Relaxed structures: R3m BaTiO3(11-20) on I-42d CuInSe2(110)

2 cells of BaTiO3(11-20) on 1 of CuInSe2(110), with [0001] along [1-11]; the film is strained by +2.6% and +2.2% in the plane and −0.5% along its normal. The learned potential PET-MAD placed the film on the substrate, for up to three pairs of terminations. DFT then relaxed up to 6 Å on each side of the interface, with the rest of the substrate held and the rest of the film rigid, and the same atoms of each slab alone.

The interface (14 Ba, 11 Cu, 11 In, 42 O, 22 Se and 14 Ti atoms), relaxed in r2SCAN+rVV10:
114
Lattice="7.1032 0 0 -2.3901 6.689 0 0 0 56" pbc="T T F"
Se 2.552 0.927 7.459
Se 4.715 4.078 7.626
Cu 2.667 3.074 8.347
In -1.908 6.515 8.33
Cu 3.309 0.126 9.568
Se 1.193 4.343 9.671
In 5.916 3.265 9.772
Se 5.732 0.689 9.903
Se 2.285 0.762 11.671
In 2.359 3.377 11.795
Cu 4.705 6.684 11.778
Se 4.801 4.273 11.929
Se 5.988 0.937 13.719
In 3.552 0 13.843
Cu -1.195 3.345 13.843
Se 1.099 4.08 13.967
Se 4.65 4.08 15.765
In 0 0 15.889
Cu 2.357 3.345 15.889
Se 2.436 0.937 16.012
Se 1.241 4.282 17.811
Cu 3.552 0 17.934
In -1.195 3.345 17.934
Se 5.845 0.735 18.058
Se 2.294 0.735 19.857
Cu 0 0 19.98
In 2.357 3.345 19.98
Se 4.793 4.282 20.104
Se 5.988 0.937 21.902
In 3.552 0 22.026
Cu -1.195 3.345 22.026
Se 1.099 4.08 22.149
Se 4.631 4.064 23.926
Cu 2.344 3.344 24.076
In 4.716 6.667 24.061
Se 2.421 0.949 24.189
Se 1.198 4.332 25.948
In -1.16 3.284 26.044
Cu 3.468 0.023 26.147
Se 5.805 0.703 26.221
Cu -1.985 6.539 27.602
Se 4.716 4.248 28.118
Se 2.437 0.854 28.15
In 2.092 3.479 28.233
O 0.286 2.74 29.349
O 2.232 5.492 29.324
Ba 4.736 1.616 30.323
Ba -0.162 5.088 30.484
O 7.061 0.088 30.597
O 2.578 3.264 30.642
Ti 0.972 1.709 30.654
Ti 3.313 5.048 30.664
O 2.432 0.792 31.881
O 4.826 4.16 31.895
O 0.044 2.508 32.022
O 2.368 5.825 32.011
O 4.76 1.734 33.305
Ti 5.705 3.319 33.316
O 0.017 5.098 33.341
Ti 0.955 6.682 33.325
Ba 2.276 3.334 33.376
Ba 4.618 6.686 33.385
O 2.39 0.846 34.698
O 4.745 4.174 34.697
O 0.014 2.501 34.79
O 2.374 5.855 34.789
O 0.047 0.067 36.155
Ti 0.964 1.663 36.154
Ba 4.625 1.673 36.153
O 2.404 3.412 36.155
Ba -0.122 5.018 36.153
Ti 3.32 5.007 36.154
O 0.029 2.509 37.539
O 2.386 5.853 37.539
O 2.401 0.835 37.583
O 4.758 4.179 37.583
Ba 6.998 0.001 38.965
O 4.777 1.74 38.966
Ba 2.251 3.346 38.965
Ti 5.693 3.335 38.966
O 0.031 5.084 38.966
Ti 0.947 6.679 38.966
O 2.402 0.836 40.351
O 0.028 2.507 40.394
O 4.759 4.181 40.351
O 2.385 5.852 40.394
O 0.047 0.067 41.778
Ti 0.964 1.663 41.778
Ba 4.625 1.673 41.777
O 2.404 3.412 41.778
Ba -0.122 5.018 41.777
Ti 3.32 5.007 41.778
O 2.401 0.835 43.206
O 0.029 2.509 43.163
O 4.758 4.179 43.206
O 2.386 5.853 43.163
O 4.752 1.753 44.611
Ba 2.274 3.337 44.551
Ti 5.699 3.339 44.616
O 0.006 5.098 44.611
Ti 0.953 6.684 44.616
Ba 4.63 6.682 44.551
O 0.021 2.497 45.874
O 2.378 5.841 45.874
O 2.489 0.788 46.077
O 4.845 4.133 46.077
Ti 0.883 1.77 47.292
Ti 3.24 5.115 47.292
O 0.1 0.011 47.353
O 2.457 3.356 47.353
Ba 4.665 1.668 47.501
Ba -0.081 5.013 47.501
O -0.039 2.556 48.53
O 2.318 5.901 48.53

The strained slab of R3m BaTiO3(11-20) alone (14 Ba, 42 O and 14 Ti atoms), relaxed in r2SCAN+rVV10:
70
Lattice="7.1032 0 0 -2.3901 6.689 0 0 0 33.6" pbc="T T F"
O -0.085 2.557 7.25
O 2.266 5.908 7.253
Ba 4.653 1.671 8.273
Ba -0.089 5.009 8.275
O 0.058 0.014 8.423
O 2.417 3.364 8.423
Ti 0.86 1.775 8.476
Ti 3.217 5.127 8.475
O 2.463 0.783 9.671
O 4.821 4.128 9.674
O 0.001 2.492 9.9
O 2.359 5.839 9.902
Ti 3.309 0.003 11.144
O 4.725 1.751 11.145
Ti 5.665 3.347 11.145
O -0.02 5.096 11.145
Ba 6.992 0.003 11.214
Ba 2.245 3.348 11.213
O 2.349 0.855 12.515
O 4.705 4.199 12.517
O -0.018 2.519 12.633
O 2.339 5.864 12.633
O 0.015 0.08 13.99
Ti 0.931 1.675 13.989
Ba 4.592 1.686 13.988
O 2.372 3.425 13.99
Ba -0.154 5.03 13.988
Ti 3.288 5.02 13.989
O 2.369 0.848 15.417
O -0.003 2.522 15.374
O 4.726 4.192 15.417
O 2.353 5.866 15.374
Ti 3.304 0.003 16.801
Ba 6.966 0.014 16.8
O 4.745 1.752 16.801
Ti 5.661 3.348 16.801
Ba 2.219 3.358 16.8
O -0.002 5.097 16.801
O 2.37 0.849 18.186
O -0.004 2.52 18.229
O 4.727 4.194 18.186
O 2.352 5.864 18.229
O 0.015 0.08 19.613
Ti 0.931 1.675 19.613
Ba 4.592 1.686 19.612
O 2.372 3.425 19.613
Ba -0.154 5.03 19.612
Ti 3.288 5.02 19.613
O 2.369 0.848 21.041
O -0.003 2.522 20.997
O 4.726 4.192 21.041
O 2.353 5.866 20.997
Ba 6.988 0.005 22.386
O 4.72 1.766 22.446
Ba 2.241 3.35 22.386
O -0.027 5.111 22.446
Ti 3.31 0.007 22.451
Ti 5.667 3.352 22.451
O -0.011 2.509 23.709
O 2.345 5.854 23.709
O 2.456 0.801 23.912
O 4.813 4.146 23.912
Ti 0.851 1.783 25.127
Ti 3.208 5.127 25.127
O 0.068 0.024 25.188
O 2.425 3.368 25.188
Ba 4.633 1.681 25.336
Ba -0.114 5.026 25.336
O -0.071 2.569 26.365
O 2.286 5.913 26.365
